Relaxed structures: Fm-3m Na2S(111) on F-43m InSb(111)A

4 cells of Na2S(111) on 4 of InSb(111)A, with [1-10] along [10-1]; the film is strained by +0.8% and +0.8% in the plane and −0.4% along its normal. The learned potential PET-MAD placed the film on the substrate, for up to three pairs of terminations. DFT then relaxed up to 6 Å on each side of the interface, with the rest of the substrate held and the rest of the film rigid, and the same atoms of each slab alone.

The interface (24 In, 40 Na, 20 S and 24 Sb atoms), relaxed in r2SCAN+rVV10:
108
Lattice="9.2313 0 0 -4.6157 7.9946 0 0 0 53.76" pbc="T T F"
In 9.188 0.015 6.611
Sb -2.288 3.994 9.143
Sb 2.289 3.996 9.149
Sb 0.003 7.962 9.145
Sb 4.62 7.984 9.548
In 2.422 1.385 10.206
In 6.815 1.385 10.205
In 4.617 5.19 10.204
In -0.002 5.319 10.192
Sb 2.308 1.332 13.059
Sb 6.923 1.332 13.059
Sb 0 5.33 13.059
Sb 4.616 5.33 13.059
In 0 2.665 14.001
In 4.616 2.665 14.001
In -2.308 6.662 14.001
In 2.308 6.662 14.001
Sb 0 2.665 16.828
Sb 4.616 2.665 16.828
Sb -2.308 6.662 16.828
Sb 2.308 6.662 16.828
In 0 0 17.77
In 4.616 0 17.77
In -2.308 3.997 17.77
In 2.308 3.997 17.77
Sb 0 0 20.596
Sb 4.616 0 20.596
Sb -2.308 3.997 20.596
Sb 2.308 3.997 20.596
In 2.308 1.332 21.538
In 6.923 1.332 21.538
In 0 5.33 21.538
In 4.616 5.33 21.538
Sb 2.296 1.336 24.349
Sb 4.61 5.345 24.349
Sb 6.938 1.329 24.354
Sb -0.011 5.34 24.374
In 4.618 2.669 25.226
In 0.002 2.679 25.312
In -2.317 6.672 25.318
In 2.299 6.66 25.313
Sb 0.01 2.373 28.126
Sb 4.626 2.66 28.071
Sb -2.628 6.847 28.129
Sb 2.566 6.801 28.127
In -2.18 4.092 28.642
In -0.019 7.838 28.642
In 2.19 4.066 28.655
Na 7.17 1.19 30.339
Na 2.049 1.191 30.359
Na 4.609 5.62 30.36
Na -0.004 5.332 30.592
S -2.301 4.01 31.383
S 2.288 4.007 31.387
S -0.011 7.981 31.383
S 9.222 0.003 31.731
Na 4.613 2.665 32.166
Na -0.01 2.622 32.385
Na -2.354 6.687 32.386
Na 2.337 6.69 32.385
Na 4.607 0.011 34.227
Na 2.309 3.994 34.227
Na 6.908 3.995 34.227
Na 9.223 0.001 34.374
S 4.609 2.666 35.105
S -0.007 2.694 35.184
S -2.292 6.65 35.185
S 2.276 6.65 35.184
Na 2.3 1.334 36.092
Na 6.916 1.334 36.092
Na -0.007 5.331 36.092
Na 4.608 5.331 36.092
Na -0.008 2.666 37.957
Na 4.608 2.666 37.957
Na -2.315 6.663 37.957
Na 2.3 6.663 37.957
S 2.3 1.334 38.887
S 6.916 1.334 38.887
S -0.007 5.331 38.887
S 4.608 5.331 38.887
Na 4.608 0.001 39.816
Na 9.224 0.001 39.816
Na 2.3 3.998 39.816
Na 6.916 3.998 39.816
Na 2.3 1.334 41.682
Na 6.916 1.334 41.682
Na -0.007 5.331 41.682
Na 4.608 5.331 41.682
S 4.608 0.001 42.611
S 9.224 0.001 42.611
S 2.3 3.999 42.611
S 6.916 3.999 42.611
Na -0.014 2.663 43.534
Na 4.602 2.663 43.534
Na -2.322 6.66 43.534
Na 2.294 6.66 43.534
Na 0.003 0.007 45.386
Na 4.619 0.007 45.386
Na -2.304 4.004 45.386
Na 2.311 4.004 45.386
S 0 2.667 46.356
S 4.615 2.667 46.356
S -2.308 6.665 46.356
S 2.308 6.665 46.356
Na 2.305 1.334 47.194
Na 6.921 1.334 47.194
Na -0.002 5.331 47.194
Na 4.613 5.331 47.194

The strained slab of Fm-3m Na2S(111) alone (40 Na and 20 S atoms), relaxed in r2SCAN+rVV10:
60
Lattice="9.2313 0 0 -4.6157 7.9946 0 0 0 30.24" pbc="T T F"
Na 2.302 1.331 6.831
Na 6.918 1.331 6.832
Na -0.006 5.328 6.826
Na 4.61 5.328 6.831
S 2.303 3.996 7.665
S 6.919 3.996 7.665
S -0.004 7.992 7.665
S 4.611 7.993 7.663
Na -0.005 2.665 8.624
Na 4.61 2.663 8.621
Na -2.312 6.659 8.626
Na 2.302 6.658 8.624
Na 4.609 0.001 10.473
Na 9.222 0 10.482
Na 2.302 3.994 10.475
Na 6.914 3.996 10.474
S -0.007 2.665 11.399
S 4.609 2.663 11.395
S -2.314 6.661 11.399
S 2.3 6.661 11.399
Na 2.3 1.331 12.311
Na 6.916 1.331 12.311
Na -0.008 5.329 12.311
Na 4.608 5.329 12.311
Na -0.008 2.664 14.177
Na 4.608 2.664 14.177
Na -2.315 6.661 14.177
Na 2.3 6.661 14.177
S 2.3 1.331 15.106
S 6.916 1.331 15.106
S -0.008 5.329 15.106
S 4.608 5.329 15.106
Na 2.3 3.996 16.035
Na 6.916 3.996 16.035
Na -0.008 7.994 16.035
Na 4.608 7.994 16.035
Na 2.3 1.331 17.901
Na 6.916 1.331 17.901
Na -0.008 5.329 17.901
Na 4.608 5.329 17.901
S 2.3 3.996 18.83
S 6.916 3.996 18.83
S -0.008 7.994 18.83
S 4.608 7.994 18.83
Na -0.014 2.66 19.753
Na 4.602 2.66 19.753
Na -2.322 6.658 19.753
Na 2.294 6.658 19.753
Na 0.003 0.005 21.605
Na 4.619 0.005 21.605
Na -2.304 4.002 21.605
Na 2.311 4.002 21.605
S 0 2.665 22.576
S 4.615 2.665 22.576
S -2.308 6.662 22.576
S 2.308 6.662 22.576
Na 2.305 1.332 23.414
Na 6.921 1.332 23.414
Na -0.003 5.329 23.414
Na 4.613 5.329 23.414

The interface (24 In, 40 Na, 20 S and 24 Sb atoms), relaxed in r2SCAN+rVV10:
108
Lattice="9.2313 0 0 -4.6157 7.9946 0 0 0 53.76" pbc="T T F"
Sb 4.703 0.044 6.825
Sb 9.156 0.042 6.829
Sb 6.927 3.902 6.826
In 2.316 0.722 8.116
In 6.93 1.331 8.122
In -0.515 5.628 8.112
In 5.147 5.63 8.118
Sb 2.31 1.347 10.872
Sb 6.924 1.331 10.936
Sb 0.013 5.321 10.873
Sb 4.603 5.32 10.873
In 0 2.665 11.831
In 4.616 2.665 11.831
In -2.308 6.662 11.831
In 2.308 6.662 11.831
Sb 0 2.665 14.657
Sb 4.616 2.665 14.657
Sb -2.308 6.662 14.657
Sb 2.308 6.662 14.657
In 0 0 15.599
In 4.616 0 15.599
In -2.308 3.997 15.599
In 2.308 3.997 15.599
Sb 0 0 18.426
Sb 4.616 0 18.426
Sb -2.308 3.997 18.426
Sb 2.308 3.997 18.426
In 2.308 1.332 19.368
In 6.923 1.332 19.368
In 0 5.33 19.368
In 4.616 5.33 19.368
Sb 2.308 1.332 22.195
Sb 6.923 1.332 22.195
Sb 0 5.33 22.195
Sb 4.616 5.33 22.195
In 0.001 2.671 23.038
In -2.316 6.665 23.106
In 2.315 6.664 23.114
In 4.614 2.681 23.275
Sb -0.011 2.217 25.782
Sb -2.475 6.717 25.924
Sb 2.459 6.663 25.937
Sb 4.619 2.796 26.244
In 0.003 7.955 26.247
In 1.963 4.008 26.723
In -1.968 4.051 26.698
In 4.588 7.877 27.657
Sb -0.003 3.754 28.861
Na 4.652 1.841 30.144
Na -2.412 5.97 30.071
Na 2.474 5.97 30.07
Na 0.035 1.279 30.378
S 4.648 4.493 31.128
S 0.036 4.671 31.235
S 2.397 0.469 31.267
S 6.901 0.47 31.273
Na 2.368 3.15 32.055
Na 6.931 3.151 32.058
Na 4.648 7.037 32.23
Na 0.033 7.268 32.179
Na 2.334 0.491 34.029
Na 6.963 0.491 34.032
Na 4.647 4.453 33.982
Na 0.032 4.492 34.08
S 2.332 3.159 34.915
S 6.963 3.16 34.916
S 0.032 7.143 34.964
S 4.649 7.135 34.965
Na 0.033 1.818 35.874
Na 4.648 1.818 35.874
Na -2.275 5.815 35.874
Na 2.34 5.815 35.874
Na 2.34 3.15 37.739
Na 6.956 3.15 37.739
Na 0.033 7.148 37.739
Na 4.648 7.148 37.739
S 0.033 1.818 38.669
S 4.648 1.818 38.669
S -2.275 5.815 38.669
S 2.34 5.815 38.669
Na 2.34 0.486 39.598
Na 6.956 0.486 39.598
Na 0.033 4.483 39.598
Na 4.648 4.483 39.598
Na 0.033 1.818 41.464
Na 4.648 1.818 41.464
Na -2.275 5.815 41.464
Na 2.34 5.815 41.464
S 2.34 0.486 42.393
S 6.956 0.486 42.393
S 0.033 4.483 42.393
S 4.648 4.483 42.393
Na 2.334 3.147 43.316
Na 6.95 3.147 43.316
Na 0.026 7.144 43.316
Na 4.642 7.144 43.316
Na 2.351 0.492 45.168
Na 6.967 0.492 45.168
Na 0.044 4.489 45.168
Na 4.659 4.489 45.168
S 2.348 3.152 46.138
S 6.963 3.152 46.138
S 0.04 7.149 46.138
S 4.656 7.149 46.138
Na 0.038 1.818 46.976
Na 4.653 1.818 46.976
Na -2.27 5.815 46.976
Na 2.345 5.815 46.976
